Relaxed structures: I-42d CuBS2(103) on Pnnm FeP2(001)

2 cells of CuBS2(103) on 3 of FeP2(001), with [010] along [100]; the film is strained by −1.1% and −3.3% in the plane and +1.7% along its normal. The learned potential PET-MAD placed the film on the substrate, for up to three pairs of terminations. DFT then relaxed up to 6 Å on each side of the interface, with the rest of the substrate held and the rest of the film rigid, and the same atoms of each slab alone.

The interface (28 B, 28 Cu, 51 Fe, 102 P and 56 S atoms), relaxed in r2SCAN+rVV10:
265
Lattice="4.9182 0 0 0 16.8633 0 0 0 56" pbc="T T F"
Fe 0.003 0.001 7.437
P 0.801 2.02 7.425
P 4.126 3.601 7.421
Fe 0.003 5.622 7.437
P 0.801 7.641 7.425
P 4.126 9.222 7.421
Fe 0.003 11.243 7.437
P 0.801 13.262 7.425
P 4.126 14.843 7.421
P 3.302 0.743 8.623
Fe 2.461 2.813 8.648
P 1.624 4.885 8.619
P 3.302 6.364 8.623
Fe 2.461 8.435 8.648
P 1.624 10.506 8.619
P 3.302 11.985 8.623
Fe 2.461 14.056 8.648
P 1.624 16.128 8.619
Fe 0.003 0.002 10.049
P 0.84 2.074 10.026
P 4.081 3.555 10.025
Fe 0.003 5.623 10.049
P 0.84 7.695 10.026
P 4.081 9.176 10.025
Fe 0.003 11.245 10.049
P 0.84 13.316 10.026
P 4.081 14.797 10.025
P 3.301 0.731 11.365
Fe 2.46 2.811 11.368
P 1.619 4.89 11.365
P 3.301 6.352 11.365
Fe 2.46 8.432 11.368
P 1.619 10.511 11.365
P 3.301 11.973 11.365
Fe 2.46 14.054 11.368
P 1.619 16.132 11.365
Fe 0 0 12.709
P 0.84 2.076 12.709
P 4.078 3.545 12.709
Fe 0 5.621 12.709
P 0.84 7.697 12.709
P 4.078 9.166 12.709
Fe 0 11.242 12.709
P 0.84 13.318 12.709
P 4.078 14.787 12.709
P 3.299 0.735 14.065
Fe 2.459 2.81 14.065
P 1.619 4.886 14.065
P 3.299 6.356 14.065
Fe 2.459 8.432 14.065
P 1.619 10.508 14.065
P 3.299 11.977 14.065
Fe 2.459 14.053 14.065
P 1.619 16.129 14.065
Fe 0 0 15.42
P 0.84 2.076 15.42
P 4.078 3.545 15.42
Fe 0 5.621 15.42
P 0.84 7.697 15.42
P 4.078 9.166 15.42
Fe 0 11.242 15.42
P 0.84 13.318 15.42
P 4.078 14.787 15.42
P 3.299 0.735 16.776
Fe 2.459 2.81 16.776
P 1.619 4.886 16.776
P 3.299 6.356 16.776
Fe 2.459 8.432 16.776
P 1.619 10.508 16.776
P 3.299 11.977 16.776
Fe 2.459 14.053 16.776
P 1.619 16.129 16.776
Fe 0 0 18.131
P 0.84 2.076 18.131
P 4.078 3.545 18.131
Fe 0 5.621 18.131
P 0.84 7.697 18.131
P 4.078 9.166 18.131
Fe 0 11.242 18.131
P 0.84 13.318 18.131
P 4.078 14.787 18.131
P 3.299 0.735 19.486
Fe 2.459 2.81 19.486
P 1.619 4.886 19.486
P 3.299 6.356 19.486
Fe 2.459 8.432 19.486
P 1.619 10.508 19.486
P 3.299 11.977 19.486
Fe 2.459 14.053 19.486
P 1.619 16.129 19.486
Fe 0 0 20.842
P 0.84 2.076 20.842
P 4.078 3.545 20.842
Fe 0 5.621 20.842
P 0.84 7.697 20.842
P 4.078 9.166 20.842
Fe 0 11.242 20.842
P 0.84 13.318 20.842
P 4.078 14.787 20.842
P 3.299 0.735 22.197
Fe 2.459 2.81 22.197
P 1.619 4.886 22.197
P 3.299 6.356 22.197
Fe 2.459 8.432 22.197
P 1.619 10.508 22.197
P 3.299 11.977 22.197
Fe 2.459 14.053 22.197
P 1.619 16.129 22.197
Fe 0 0 23.552
P 0.84 2.076 23.552
P 4.078 3.545 23.552
Fe 0 5.621 23.552
P 0.84 7.697 23.552
P 4.078 9.166 23.552
Fe 0 11.242 23.552
P 0.84 13.318 23.552
P 4.078 14.787 23.552
P 3.311 0.743 24.923
Fe 2.464 2.807 24.933
P 3.3 6.339 24.94
Fe 2.452 8.436 24.922
P 1.611 10.505 24.909
P 3.293 11.977 24.89
Fe 2.454 14.049 24.871
P 1.623 16.138 24.901
P 1.61 4.878 24.953
P 0.829 7.675 26.234
Fe 4.905 11.243 26.25
P 0.816 13.319 26.158
P 4.069 14.801 26.204
P 0.855 2.075 26.305
P 4.078 3.537 26.306
Fe 4.913 5.608 26.277
P 4.071 9.168 26.257
Fe 0.006 16.858 26.258
Fe 2.455 14.03 27.495
Fe 2.436 8.465 27.637
P 3.286 11.983 27.63
P 1.642 16.112 27.596
P 3.356 0.716 27.708
Fe 2.487 2.778 27.698
P 3.295 6.343 27.666
P 1.584 10.526 27.66
P 1.622 4.867 27.841
P 0.766 13.373 28.621
P 0.724 7.707 28.771
P 4.008 14.718 28.898
Fe 0.065 16.722 28.935
Fe 4.904 5.73 28.976
P 4.049 9.276 28.98
Fe 0.02 11.329 28.956
P 0.895 1.99 29.103
P 4.112 3.539 29.114
Cu 2.428 8.154 30.164
Cu 1.923 5.394 30.584
S 1.332 15.515 30.708
S 3.867 6.551 30.794
Cu 4.874 13.649 30.84
S 1.049 11.599 30.973
Cu 0.624 0.999 31.057
S 3.26 3.505 31.134
B 2.279 2.024 31.702
S 3.41 0.519 31.89
S 0.917 8.695 31.864
B 0.296 10.38 32.077
B 2.361 15.784 32.233
B 4.746 7.125 32.362
S 3.587 14.3 32.634
Cu 2.273 12.47 32.727
Cu 4.669 3.954 32.812
S 1.089 5.78 32.772
S 1.363 2.478 33.31
S 3.868 10.848 33.268
Cu 2.239 9.32 33.523
Cu 4.775 0.886 33.589
S 3.541 7.503 33.807
S 1.169 15.943 33.814
B 2.317 6.066 34.235
B 4.828 14.532 34.17
S 0.9 12.909 34.496
S 3.346 4.487 34.564
B 2.338 2.904 34.92
B 4.783 11.333 34.915
S 3.564 1.487 35.374
S 1.102 9.925 35.361
Cu 4.761 8.095 35.56
Cu 2.329 16.518 35.594
S 3.866 14.939 35.847
S 1.376 6.528 35.881
Cu 4.751 4.965 36.211
Cu 2.292 13.396 36.211
S 1.106 3.138 36.376
S 3.565 11.57 36.376
B 4.79 1.752 36.854
B 2.331 10.183 36.854
S 0.864 0.157 37.182
S 3.323 8.588 37.182
B 2.328 6.991 37.509
B 4.787 15.423 37.509
S 3.565 5.607 37.987
S 1.106 14.038 37.987
Cu 2.29 3.781 38.153
Cu 4.749 12.213 38.153
S 3.839 2.216 38.489
S 1.38 10.648 38.489
Cu 2.292 0.652 38.825
Cu 4.751 9.084 38.825
S 1.106 7.257 38.99
S 3.565 15.689 38.99
B 4.79 5.87 39.468
B 2.331 14.302 39.468
S 0.864 4.276 39.796
S 3.323 12.707 39.796
B 4.787 2.679 40.123
B 2.328 11.11 40.123
S 1.106 1.294 40.601
S 3.565 9.726 40.601
Cu 2.29 7.9 40.767
Cu 4.749 16.332 40.767
S 3.839 6.335 41.103
S 1.38 14.767 41.103
Cu 2.292 4.771 41.439
Cu 4.751 13.203 41.439
S 3.565 2.944 41.604
S 1.106 11.376 41.604
B 2.331 1.558 42.083
B 4.79 9.989 42.083
S 0.864 8.395 42.41
S 3.323 16.826 42.41
B 4.787 6.797 42.738
B 2.328 15.229 42.738
S 1.089 5.384 43.187
S 3.548 13.816 43.187
Cu 4.735 3.558 43.379
Cu 2.276 11.99 43.379
S 1.383 2.023 43.712
S 3.842 10.455 43.712
Cu 4.761 0.453 44.089
Cu 2.301 8.884 44.089
S 3.55 7.032 44.223
S 1.091 15.464 44.223
B 2.293 5.635 44.661
B 4.752 14.066 44.661
S 3.348 4.068 45.033
S 0.889 12.499 45.033
B 2.324 2.522 45.345
B 4.783 10.953 45.345
S 3.468 0.997 45.823
S 1.008 9.429 45.823
Cu 4.66 7.607 46.106
Cu 2.2 16.039 46.106
S 1.381 6.06 46.29
S 3.84 14.492 46.29
B 0.11 1.125 46.753
S 1.104 2.679 46.835
B 2.569 9.556 46.753
S 3.563 11.11 46.835
Cu 4.625 4.548 46.858
Cu 2.166 12.98 46.858
B 2.72 6.415 47.575
B 0.261 14.847 47.575
S 3.259 8.206 47.819
S 0.8 16.637 47.819
S 3.44 5.228 48.625
S 0.981 13.66 48.625

The strained slab of I-42d CuBS2(103) alone (28 B, 28 Cu and 56 S atoms), relaxed in r2SCAN+rVV10:
112
Lattice="4.9182 0 0 0 16.8633 0 0 0 32" pbc="T T F"
S 4.137 6.824 6.932
S 1.678 15.255 6.932
Cu 2.415 8.042 7.159
Cu 4.874 16.473 7.16
S 3.426 3.286 7.269
S 0.966 11.717 7.269
Cu 2.655 5.329 7.67
Cu 0.196 13.76 7.671
S 3.335 0.424 8.372
B 2.712 2.154 8.433
S 0.876 8.856 8.371
B 0.252 10.586 8.434
B 4.739 7.217 8.688
B 2.28 15.648 8.688
Cu 4.568 3.946 9.149
Cu 2.108 12.376 9.149
S 1.071 5.794 9.157
S 3.53 14.225 9.158
S 1.38 2.477 9.704
S 3.839 10.909 9.704
Cu 4.765 0.887 10.019
Cu 2.306 9.319 10.019
S 3.55 7.472 10.211
S 1.091 15.905 10.211
B 2.303 6.064 10.656
B 4.762 14.496 10.656
S 3.329 4.474 10.987
S 0.87 12.906 10.987
B 2.302 2.899 11.357
B 4.761 11.331 11.357
S 3.541 1.485 11.8
S 1.082 9.916 11.8
Cu 4.733 8.086 11.986
Cu 2.274 16.518 11.986
S 1.361 6.52 12.306
S 3.82 14.952 12.306
Cu 4.728 4.96 12.649
Cu 2.269 13.392 12.649
S 1.083 3.134 12.814
S 3.542 11.566 12.814
B 4.767 1.747 13.293
B 2.308 10.179 13.293
S 0.841 0.152 13.62
S 3.3 8.584 13.62
B 2.305 6.987 13.948
B 4.764 15.419 13.948
S 3.542 5.602 14.425
S 1.083 14.034 14.425
Cu 2.267 3.777 14.591
Cu 4.726 12.209 14.591
S 3.816 2.212 14.927
S 1.357 10.644 14.927
Cu 2.269 0.647 15.263
Cu 4.728 9.079 15.263
S 1.083 7.253 15.428
S 3.542 15.684 15.428
B 4.767 5.866 15.907
B 2.308 14.298 15.907
S 0.841 4.271 16.234
S 3.3 12.703 16.234
B 4.764 2.674 16.562
B 2.305 11.106 16.562
S 1.083 1.29 17.039
S 3.542 9.721 17.039
Cu 2.267 7.896 17.206
Cu 4.726 16.328 17.206
S 3.816 6.331 17.541
S 1.357 14.763 17.541
Cu 2.269 4.766 17.877
Cu 4.728 13.198 17.877
S 3.542 2.94 18.042
S 1.083 11.372 18.042
B 2.308 1.553 18.521
B 4.767 9.985 18.521
S 0.841 8.39 18.848
S 3.3 16.822 18.848
B 4.764 6.793 19.176
B 2.305 15.225 19.176
S 1.066 5.38 19.626
S 3.525 13.812 19.626
Cu 4.712 3.554 19.817
Cu 2.253 11.986 19.817
S 1.36 2.018 20.15
S 3.819 10.45 20.15
Cu 4.738 0.448 20.528
Cu 2.279 8.88 20.528
S 3.527 7.028 20.662
S 1.068 15.46 20.662
B 2.27 5.63 21.099
B 4.729 14.062 21.099
S 3.325 4.063 21.472
S 0.866 12.495 21.472
B 2.301 2.517 21.783
B 4.76 10.949 21.783
S 3.445 0.993 22.261
S 0.985 9.425 22.261
Cu 4.636 7.603 22.544
Cu 2.177 16.034 22.544
S 1.358 6.056 22.728
S 3.817 14.487 22.728
B 0.087 1.12 23.191
B 2.546 9.552 23.191
S 1.081 2.674 23.273
Cu 4.602 4.544 23.297
S 3.54 11.106 23.273
Cu 2.143 12.975 23.297
B 2.697 6.41 24.013
B 0.238 14.842 24.013
S 3.236 8.201 24.257
S 0.777 16.633 24.257
S 3.417 5.224 25.063
S 0.958 13.655 25.063

The interface (28 B, 28 Cu, 51 Fe, 102 P and 56 S atoms), relaxed in r2SCAN+rVV10:
265
Lattice="4.9182 0 0 0 16.8633 0 0 0 53.76" pbc="T T F"
Fe 0.003 0.001 6.62
P 0.801 2.02 6.608
P 4.126 3.601 6.604
Fe 0.003 5.622 6.62
P 0.801 7.641 6.608
P 4.126 9.222 6.604
Fe 0.003 11.243 6.62
P 0.801 13.262 6.608
P 4.126 14.843 6.604
P 3.302 0.743 7.806
Fe 2.461 2.813 7.832
P 1.624 4.885 7.803
P 3.302 6.364 7.806
Fe 2.461 8.435 7.832
P 1.624 10.506 7.803
P 3.302 11.985 7.806
Fe 2.461 14.056 7.832
P 1.624 16.128 7.803
Fe 0.003 0.002 9.232
P 0.84 2.074 9.209
P 4.081 3.555 9.209
Fe 0.003 5.623 9.232
P 0.84 7.695 9.209
P 4.081 9.176 9.209
Fe 0.003 11.245 9.232
P 0.84 13.316 9.209
P 4.081 14.797 9.209
P 3.301 0.731 10.549
P 1.619 4.89 10.549
P 3.301 6.352 10.549
P 1.619 10.511 10.549
P 3.301 11.973 10.549
P 1.619 16.132 10.549
Fe 2.46 2.811 10.551
Fe 2.46 8.432 10.551
Fe 2.46 14.054 10.551
Fe 0 0 11.893
P 0.84 2.076 11.893
P 4.078 3.545 11.893
Fe 0 5.621 11.893
P 0.84 7.697 11.893
P 4.078 9.166 11.893
Fe 0 11.242 11.893
P 0.84 13.318 11.893
P 4.078 14.787 11.893
P 3.299 0.735 13.248
Fe 2.459 2.81 13.248
P 1.619 4.886 13.248
P 3.299 6.356 13.248
Fe 2.459 8.432 13.248
P 1.619 10.508 13.248
P 3.299 11.977 13.248
Fe 2.459 14.053 13.248
P 1.619 16.129 13.248
Fe 0 0 14.604
P 0.84 2.076 14.604
P 4.078 3.545 14.604
Fe 0 5.621 14.604
P 0.84 7.697 14.604
P 4.078 9.166 14.604
Fe 0 11.242 14.604
P 0.84 13.318 14.604
P 4.078 14.787 14.604
P 3.299 0.735 15.959
Fe 2.459 2.81 15.959
P 1.619 4.886 15.959
P 3.299 6.356 15.959
Fe 2.459 8.432 15.959
P 1.619 10.508 15.959
P 3.299 11.977 15.959
Fe 2.459 14.053 15.959
P 1.619 16.129 15.959
Fe 0 0 17.314
P 0.84 2.076 17.314
P 4.078 3.545 17.314
Fe 0 5.621 17.314
P 0.84 7.697 17.314
P 4.078 9.166 17.314
Fe 0 11.242 17.314
P 0.84 13.318 17.314
P 4.078 14.787 17.314
P 3.299 0.735 18.67
Fe 2.459 2.81 18.67
P 1.619 4.886 18.67
P 3.299 6.356 18.67
Fe 2.459 8.432 18.67
P 1.619 10.508 18.67
P 3.299 11.977 18.67
Fe 2.459 14.053 18.67
P 1.619 16.129 18.67
Fe 0 0 20.025
P 0.84 2.076 20.025
P 4.078 3.545 20.025
Fe 0 5.621 20.025
P 0.84 7.697 20.025
P 4.078 9.166 20.025
Fe 0 11.242 20.025
P 0.84 13.318 20.025
P 4.078 14.787 20.025
P 3.299 0.735 21.38
Fe 2.459 2.81 21.38
P 1.619 4.886 21.38
P 3.299 6.356 21.38
Fe 2.459 8.432 21.38
P 1.619 10.508 21.38
P 3.299 11.977 21.38
Fe 2.459 14.053 21.38
P 1.619 16.129 21.38
Fe 0 0 22.736
P 0.84 2.076 22.736
P 4.078 3.545 22.736
Fe 0 5.621 22.736
P 0.84 7.697 22.736
P 4.078 9.166 22.736
Fe 0 11.242 22.736
P 0.84 13.318 22.736
P 4.078 14.787 22.736
P 3.291 0.737 24.091
Fe 2.443 2.809 24.073
P 1.615 4.908 24.102
P 3.309 6.369 24.115
Fe 2.466 8.429 24.107
P 1.614 10.492 24.108
P 3.297 11.965 24.097
Fe 2.452 14.065 24.101
P 1.607 16.134 24.107
P 0.785 2.087 25.333
P 4.048 3.592 25.388
Fe 0.004 11.235 25.43
P 0.826 13.299 25.41
P 4.082 14.804 25.42
Fe 4.899 0.01 25.454
Fe 4.915 5.628 25.456
P 0.866 7.703 25.514
P 4.085 9.153 25.478
Fe 2.442 2.793 26.688
P 1.623 4.904 26.827
P 3.278 11.98 26.765
Fe 2.451 14.092 26.78
P 3.256 0.746 26.877
P 3.34 6.363 26.914
Fe 2.494 8.417 26.87
P 1.603 10.486 26.913
P 1.583 16.135 26.916
P 0.74 2.104 27.692
P 0.792 13.318 27.929
P 4.081 14.891 28.018
Fe 4.864 11.357 28.085
Fe 4.89 0.054 28.192
P 3.949 3.451 28.158
Fe 0.03 5.488 28.167
P 4.131 9.194 28.258
P 1.002 7.574 28.526
S 3.477 12.212 29.555
S 0.968 4.257 29.71
B 4.522 3.02 30.002
S 0.508 1.097 30.096
S 3.014 9.369 30.224
B 2.32 11.067 30.243
B 1.908 7.81 30.354
B 4.664 16.303 30.491
S 3.342 6.497 30.724
S 0.988 14.921 30.797
Cu 4.581 13.205 31.204
Cu 2.144 4.824 31.445
S 3.5 3.102 31.569
S 1.1 11.483 31.565
Cu 2.022 1.454 31.74
Cu 4.466 9.867 31.848
S 0.841 8.075 31.943
S 3.33 16.526 31.864
B 4.452 6.739 32.339
B 2.082 15.142 32.37
S 0.511 5.155 32.845
S 3.062 13.558 32.778
B 4.488 3.524 33.14
B 2.057 11.969 33.167
S 0.814 2.11 33.543
S 3.276 10.557 33.6
Cu 4.44 0.282 33.704
Cu 1.989 8.729 33.726
S 3.532 7.183 34.034
S 1.117 15.612 34.019
Cu 2.025 5.606 34.395
Cu 4.49 14.071 34.396
S 3.264 3.767 34.614
S 0.812 12.226 34.607
B 2.044 2.358 35.044
B 4.515 10.802 35.063
S 3.041 0.761 35.372
S 0.582 9.193 35.372
B 4.505 7.596 35.7
B 2.046 16.027 35.7
S 0.823 6.211 36.178
S 3.283 14.642 36.178
Cu 4.466 4.386 36.344
Cu 2.007 12.817 36.344
S 1.098 2.821 36.68
S 3.557 11.252 36.68
Cu 4.469 1.256 37.015
Cu 2.01 9.688 37.015
S 3.283 7.861 37.181
S 0.824 16.293 37.181
B 2.049 6.475 37.659
B 4.508 14.906 37.659
S 3.041 4.88 37.986
S 0.582 13.311 37.986
B 2.046 3.283 38.314
B 4.505 11.714 38.314
S 3.283 1.898 38.792
S 0.823 10.33 38.792
Cu 2.007 0.073 38.958
Cu 4.466 8.505 38.958
S 1.098 6.94 39.294
S 3.557 15.371 39.294
Cu 4.469 5.375 39.629
Cu 2.01 13.807 39.629
S 0.824 3.549 39.795
S 3.283 11.98 39.795
B 4.508 2.162 40.273
B 2.049 10.594 40.273
S 0.582 0.567 40.601
S 3.041 8.999 40.601
B 2.046 7.402 40.928
B 4.505 15.833 40.928
S 3.283 6.017 41.406
S 0.823 14.449 41.406
Cu 2.007 4.192 41.572
Cu 4.466 12.623 41.572
S 3.557 2.627 41.908
S 1.098 11.059 41.908
Cu 2.009 1.064 42.24
Cu 4.468 9.495 42.24
S 0.824 7.666 42.408
S 3.283 16.097 42.408
B 4.504 6.258 42.859
B 2.045 14.69 42.859
S 0.6 4.682 43.232
S 3.059 13.113 43.232
B 4.487 3.094 43.561
B 2.028 11.526 43.561
S 0.824 1.69 44.014
S 3.283 10.122 44.014
Cu 2.033 8.274 44.194
Cu 4.492 16.705 44.194
S 3.571 6.686 44.501
S 1.112 15.117 44.501
S 3.254 3.37 45.05
Cu 1.845 5.229 45.074
S 0.795 11.802 45.05
Cu 4.304 13.661 45.074
B 2.022 1.946 45.538
B 4.481 10.378 45.538
S 3.062 0.304 45.84
B 4.886 7.013 45.791
S 0.603 8.735 45.84
B 2.426 15.445 45.791
Cu 4.847 3.829 46.523
Cu 2.388 12.261 46.523
S 0.681 5.867 46.93
S 3.14 14.298 46.93
Cu 4.635 1.055 47.058
Cu 2.176 9.486 47.058
S 1.383 2.338 47.286
S 3.843 10.77 47.286

The strained slab of I-42d CuBS2(103) alone (28 B, 28 Cu and 56 S atoms), relaxed in r2SCAN+rVV10:
112
Lattice="4.9182 0 0 0 16.8633 0 0 0 32" pbc="T T F"
S 0.668 3.974 6.934
S 3.128 12.405 6.934
S 0.447 0.994 7.735
S 2.907 9.426 7.735
B 4.863 2.792 7.99
B 2.404 11.223 7.989
Cu 1.845 4.681 8.715
S 3.218 6.538 8.725
Cu 4.306 13.113 8.715
S 0.759 14.97 8.725
B 2.227 8.09 8.818
B 4.686 16.522 8.817
S 3.498 3.139 9.266
S 1.039 11.57 9.265
Cu 1.849 1.598 9.437
Cu 4.309 10.03 9.437
S 0.661 8.208 9.748
S 3.12 16.64 9.748
B 4.433 6.682 10.221
B 1.974 15.114 10.221
S 0.543 5.135 10.527
S 3.003 13.566 10.527
B 4.402 3.571 10.897
B 1.943 12.003 10.897
S 0.744 2.164 11.329
S 3.203 10.595 11.329
Cu 4.397 0.321 11.475
Cu 1.938 8.753 11.475
S 3.484 7.177 11.85
S 1.025 15.609 11.85
Cu 1.928 5.631 12.181
Cu 4.387 14.062 12.181
S 3.202 3.816 12.382
S 0.743 12.247 12.382
B 1.981 2.403 12.819
B 4.441 10.834 12.819
S 2.976 0.794 13.154
S 0.516 9.226 13.154
B 4.44 7.629 13.482
B 1.98 16.06 13.482
S 0.758 6.244 13.959
S 3.217 14.675 13.959
Cu 4.401 4.419 14.125
Cu 1.942 12.85 14.125
S 1.032 2.854 14.461
S 3.491 11.285 14.461
Cu 4.404 1.289 14.797
Cu 1.944 9.721 14.797
S 3.217 7.894 14.962
S 0.758 16.326 14.962
B 1.983 6.508 15.441
B 4.442 14.939 15.441
S 2.976 4.913 15.768
S 0.516 13.344 15.768
B 1.98 3.316 16.096
B 4.44 11.748 16.096
S 3.217 1.931 16.573
S 0.758 10.363 16.573
Cu 1.942 0.106 16.739
Cu 4.401 8.537 16.739
S 1.032 6.973 17.075
S 3.491 15.404 17.075
Cu 4.404 5.408 17.411
Cu 1.944 13.84 17.411
S 0.758 3.582 17.576
S 3.217 12.013 17.576
B 4.442 2.195 18.055
B 1.983 10.627 18.055
S 0.516 0.6 18.382
S 2.976 9.032 18.382
B 1.98 7.435 18.71
B 4.44 15.866 18.71
S 3.217 6.05 19.187
S 0.758 14.482 19.187
Cu 1.942 4.225 19.354
Cu 4.401 12.656 19.354
S 3.491 2.66 19.689
S 1.032 11.091 19.689
Cu 1.943 1.097 20.022
Cu 4.402 9.528 20.022
S 0.758 7.699 20.189
S 3.217 16.13 20.189
B 4.439 6.291 20.641
B 1.979 14.723 20.641
S 0.534 4.715 21.014
S 2.994 13.146 21.014
B 4.422 3.127 21.342
B 1.963 11.559 21.342
S 0.758 1.723 21.795
S 3.217 10.155 21.795
Cu 1.967 8.307 21.976
Cu 4.426 16.738 21.976
S 3.505 6.719 22.283
S 1.046 15.15 22.283
S 3.188 3.403 22.832
S 0.729 11.835 22.832
Cu 1.78 5.262 22.855
Cu 4.239 13.693 22.855
B 1.956 1.979 23.32
B 4.416 10.411 23.32
S 2.997 0.337 23.621
B 4.82 7.046 23.573
S 0.538 8.768 23.621
B 2.361 15.478 23.573
Cu 4.782 3.862 24.305
Cu 2.322 12.294 24.305
S 0.616 5.899 24.712
S 3.075 14.331 24.712
Cu 4.57 1.088 24.839
Cu 2.111 9.519 24.839
S 1.318 2.371 25.068
S 3.777 10.803 25.068
